Relaxed structures: Ca2Au3Sn2

One point defect at a time was put into Ca2Au3Sn2: Ca-on-Au antisite (3-fold site); Sn-on-Au antisite (11-fold site). The perfect cell has 42 atoms. Its lattice was held, and the atoms relaxed.

A neutral Ca-on-Au antisite (3-fold site) in Ca2Au3Sn2 (C2/m), 42-atom cell, relaxed in r2SCAN:
42
Lattice="7.2036 -4.159 0 0 -8.318 0 0 2.7727 -16.0297" pbc="T T T"
Ca 4.814 -5.553 -15.984
Ca 0 -5.527 -15.986
Ca 2.389 -1.394 -15.984
Au 4.81 -8.314 -14.334
Au 2.394 -4.155 -14.334
Au 0 0 -14.339
Sn 2.405 -6.929 -14.023
Sn 0 -2.767 -13.974
Sn 4.799 -2.77 -14.023
Ca 0 -5.557 -12.335
Ca 4.795 -5.533 -12.317
Ca 2.409 -1.373 -12.317
Au 2.407 -6.921 -11.136
Au 0 -2.772 -11.133
Au 4.796 -2.762 -11.136
Sn 4.793 -8.315 -9.933
Sn 2.411 -4.156 -9.933
Sn 0 -0.008 -9.937
Au 0 -5.551 -9.29
Au 4.814 -5.548 -9.245
Au 2.39 -1.389 -9.245
Ca 2.399 -6.929 -7.991
Ca 0 -2.784 -7.982
Ca 4.805 -2.77 -7.991
Au 4.732 -8.281 -6.787
Au 2.472 -4.122 -6.787
Au 0 -0.076 -6.787
Sn 0 -5.548 -6.296
Sn 4.805 -5.548 -6.072
Sn 2.398 -1.389 -6.072
Au 2.087 -6.755 -4.771
Au 0 -3.134 -4.769
Au 5.117 -2.596 -4.771
Ca 4.461 -8.123 -3.717
Ca 2.743 -3.964 -3.717
Ca 0 -0.399 -3.714
Ca 0 -5.545 -2.968
Sn 2.375 -6.919 -1.745
Au 4.801 -5.548 -1.661
Sn 0 -2.805 -1.733
Sn 4.829 -2.76 -1.745
Au 2.402 -1.389 -1.661

A neutral Ca-on-Au antisite (3-fold site) in Ca2Au3Sn2 (C2/m), 42-atom cell, relaxed in PBEsol:
42
Lattice="7.1629 -4.1356 0 0 -8.2711 0 0 2.7571 -15.7032" pbc="T T T"
Ca 0 -5.497 -15.664
Ca 4.788 -5.522 -15.656
Ca 2.375 -1.386 -15.656
Au 4.786 -8.269 -14.07
Au 2.377 -4.133 -14.07
Au 0 -0.001 -14.074
Sn 2.394 -6.894 -13.771
Sn 4.769 -2.758 -13.771
Sn 0 -2.749 -13.71
Ca 0 -5.527 -12.121
Ca 4.765 -5.504 -12.068
Ca 2.398 -1.368 -12.068
Au 2.378 -6.879 -10.89
Au 0 -2.772 -10.883
Au 4.785 -2.744 -10.89
Sn 4.757 -8.262 -9.763
Sn 2.406 -4.126 -9.763
Sn 0 -0.02 -9.768
Au 0 -5.518 -9.121
Au 4.785 -5.516 -8.997
Au 2.378 -1.381 -8.997
Ca 2.383 -6.887 -7.827
Ca 0 -2.772 -7.816
Ca 4.78 -2.751 -7.827
Au 4.716 -8.24 -6.66
Au 2.447 -4.105 -6.66
Au 0 -0.063 -6.67
Sn 0 -5.518 -6.174
Sn 4.779 -5.515 -5.915
Sn 2.384 -1.379 -5.915
Au 2.114 -6.735 -4.701
Au 0 -3.075 -4.697
Au 5.049 -2.599 -4.701
Ca 4.451 -8.084 -3.612
Ca 2.712 -3.949 -3.612
Ca 0 -0.377 -3.615
Ca 0 -5.514 -2.923
Sn 2.353 -6.874 -1.68
Sn 0 -2.796 -1.673
Sn 4.81 -2.739 -1.68
Au 4.774 -5.516 -1.596
Au 2.389 -1.38 -1.596

A neutral Sn-on-Au antisite (11-fold site) in Ca2Au3Sn2 (C2/m), 42-atom cell, relaxed in r2SCAN:
42
Lattice="7.2036 -4.159 0 0 -8.318 0 0 2.7727 -16.0297" pbc="T T T"
Au 4.801 -8.317 -14.338
Au 2.401 -4.16 -14.344
Au 0.001 0.001 -14.338
Sn 2.401 -6.929 -14.188
Sn 0.001 -2.773 -14.115
Sn 4.801 -2.773 -14.115
Ca 7.121 -9.659 -12.413
Ca 4.885 -5.5 -12.413
Ca 2.401 -1.483 -12.409
Au 7.202 -6.938 -11.192
Au 4.804 -2.779 -11.192
Sn 2.401 -6.934 -11.092
Sn 4.89 -8.376 -10.027
Sn 7.116 -4.217 -10.027
Sn 2.401 -4.058 -10.028
Au 0.074 -5.596 -9.152
Au 4.728 -5.596 -9.152
Au 2.401 -1.31 -9.135
Ca 0 -2.779 -8.04
Ca 4.802 -2.779 -8.04
Ca 2.401 -6.936 -7.893
Au 4.824 -8.329 -6.623
Au 7.182 -4.17 -6.623
Au 2.401 -4.145 -6.623
Sn 7.2 -9.706 -6.121
Sn 4.806 -5.547 -6.121
Sn 2.401 -1.394 -6.122
Au 0.019 -2.748 -4.881
Au 4.784 -2.748 -4.881
Au 2.401 -6.948 -4.827
Ca 4.82 -8.306 -3.653
Ca 2.401 -4.165 -3.655
Ca 7.186 -4.147 -3.653
Sn 2.401 -6.937 -1.97
Sn 0.009 -2.762 -2
Sn 4.793 -2.762 -2
Au 0 -5.54 -1.708
Au 4.802 -5.54 -1.708
Au 2.401 -1.38 -1.671
Ca 4.83 -8.306 -0.032
Ca 2.401 -4.175 -0.031
Ca 7.176 -4.147 -0.032

A neutral Sn-on-Au antisite (11-fold site) in Ca2Au3Sn2 (C2/m), 42-atom cell, relaxed in PBEsol:
42
Lattice="7.1629 -4.1356 0 0 -8.2711 0 0 2.7571 -15.7032" pbc="T T T"
Au 4.773 -8.271 -14.056
Au 2.388 -4.14 -14.064
Au 0.003 0.001 -14.056
Sn 2.388 -6.891 -13.941
Sn 0.002 -2.759 -13.845
Sn 4.774 -2.759 -13.845
Ca 7.085 -9.609 -12.169
Ca 4.853 -5.473 -12.169
Ca 2.388 -1.471 -12.162
Au 7.16 -6.901 -10.94
Au 4.778 -2.765 -10.94
Sn 2.388 -6.896 -10.834
Sn 4.881 -8.341 -9.767
Sn 7.057 -4.205 -9.767
Sn 2.388 -4.009 -9.767
Au 0.092 -5.571 -9.009
Au 4.683 -5.571 -9.009
Au 2.388 -1.279 -8.981
Ca 7.161 -6.897 -7.86
Ca 4.777 -2.762 -7.86
Ca 2.388 -6.889 -7.705
Au 4.803 -8.284 -6.613
Au 2.388 -4.104 -6.607
Au 7.135 -4.149 -6.613
Sn 0.003 -5.516 -5.911
Sn 4.772 -5.516 -5.911
Sn 2.388 -1.373 -5.917
Au 0.016 -2.739 -4.805
Au 4.759 -2.739 -4.805
Au 2.388 -6.906 -4.732
Ca 4.792 -8.262 -3.595
Ca 2.388 -4.14 -3.594
Ca 7.146 -4.126 -3.595
Sn 2.388 -6.9 -1.887
Sn 0.01 -2.747 -1.928
Sn 4.766 -2.747 -1.928
Au 0 -5.51 -1.663
Au 4.775 -5.51 -1.663
Au 2.388 -1.375 -1.608
Ca 4.809 -8.259 -0.031
Ca 2.388 -4.156 -0.029
Ca 7.13 -4.123 -0.031
